Relaxed structures: InAs0.875P0.125/In0.8125Al0.1875As0.125P0.875 on InAs0.25P0.75(001)

Each layer is strained to the substrate's lattice, and an alloy is one quasirandom cell.

Bulk In0.8125Al0.1875As0.125P0.875, strained in its (001) plane (3 Al, 2 As, 13 In and 14 P atoms), relaxed in r2SCAN+rVV10:
32
Lattice="8.3934 0 0 0 8.3934 0 0 0 11.4064" pbc="T T T"
In 0.022 4.208 0.703
Al 4.17 4.215 0.695
In 4.211 8.369 0.733
In 8.373 8.374 0.74
P 2.207 4.208 2.042
As 6.188 4.307 2.126
P 6.274 8.283 2.242
P 2.111 8.388 2.156
In 2.184 2.136 3.531
In 6.22 2.094 3.561
In 2.138 6.263 3.567
Al 6.26 6.303 3.602
P 8.3 6.291 4.883
As 0.013 2.098 4.972
P 4.295 6.2 5.003
P 4.194 2.198 5.096
Al 4.216 4.219 6.391
In 8.376 4.256 6.418
In 8.381 8.33 6.436
In 4.209 8.374 6.403
P 2.209 4.217 7.73
P 6.184 4.203 7.761
P 2.116 8.38 7.851
P 6.276 8.388 7.884
In 2.135 2.133 9.255
In 6.258 2.138 9.274
In 2.14 6.264 9.261
In 6.25 6.256 9.278
P 8.391 2.098 10.682
P 0.004 6.291 10.656
P 4.199 2.192 10.798
P 4.187 6.195 10.773

A superlattice of the two layers (5 Al, 25 As, 43 In and 23 P atoms), relaxed in r2SCAN:
96
Lattice="8.3934 0 0 0 8.3934 0 0 0 35.7154" pbc="T T T"
In 4.264 4.227 0.79
In 8.328 4.268 0.822
In 8.38 8.325 0.756
In 4.214 8.367 0.769
As 2.106 4.23 2.293
P 6.289 4.212 2.345
As 2.096 8.364 2.304
As 6.301 8.388 2.338
In 2.09 2.104 3.832
In 6.305 2.143 3.842
In 2.107 6.293 3.892
In 6.289 6.26 3.86
As 0.004 2.107 5.423
As 4.194 2.105 5.397
As 4.206 6.291 5.437
As 8.387 6.289 5.424
In 4.199 0.011 6.973
In 0.004 4.204 6.995
In 4.194 4.187 6.983
In 8.392 8.388 6.984
As 6.29 4.206 8.546
As 2.104 8.383 8.549
As 6.289 8.384 8.542
As 2.103 4.207 8.553
In 2.096 2.101 10.095
In 6.297 2.097 10.084
In 2.139 6.291 10.139
In 6.256 6.296 10.126
As 4.203 2.107 11.64
P 4.203 6.284 11.645
As 8.386 2.098 11.652
As 8.388 6.294 11.658
In 4.2 8.353 13.134
In 8.389 0.004 13.216
In 4.231 4.233 13.176
In 8.354 4.192 13.219
As 2.13 0.009 14.733
As 2.107 4.185 14.719
P 6.281 4.197 14.702
As 6.262 8.392 14.741
In 6.259 2.156 16.24
In 6.276 6.235 16.23
In 2.133 2.102 16.312
In 2.112 6.289 16.262
As 8.366 2.074 17.798
As 4.2 6.186 17.829
As 8.383 6.311 17.768
As 4.223 2.194 17.903
In 0.018 4.207 19.3
Al 4.171 4.225 19.299
In 4.226 8.351 19.314
In 8.353 8.371 19.381
P 2.206 4.211 20.643
As 6.188 4.316 20.736
P 2.124 8.385 20.752
P 6.257 8.278 20.872
In 2.19 2.133 22.134
In 6.215 2.1 22.172
In 2.139 6.266 22.175
Al 6.257 6.302 22.227
P 8.302 6.291 23.498
As 0.014 2.097 23.577
P 4.291 6.198 23.62
P 4.191 2.199 23.71
Al 4.213 4.217 25.004
In 8.376 4.252 25.029
In 8.38 8.332 25.05
In 4.207 8.374 25.018
P 2.21 4.216 26.342
P 6.181 4.202 26.373
P 2.116 8.38 26.468
P 6.275 8.388 26.501
In 2.139 2.136 27.869
In 6.255 2.141 27.89
In 2.143 6.261 27.875
In 6.248 6.254 27.894
P 0 2.108 29.29
P 0.007 6.279 29.265
P 4.198 2.193 29.423
P 4.186 6.194 29.397
In 0.02 4.206 30.737
Al 4.168 4.215 30.729
In 8.38 8.374 30.73
In 4.207 8.368 30.768
P 2.207 4.206 32.082
As 6.187 4.306 32.164
P 6.3 8.285 32.239
P 2.092 8.389 32.177
In 2.164 2.129 33.569
In 6.245 2.077 33.579
In 2.118 6.27 33.597
Al 6.28 6.324 33.614
P 8.289 6.273 34.94
As 0.007 2.124 35.046
P 4.307 6.298 34.979
P 4.204 2.101 35.085
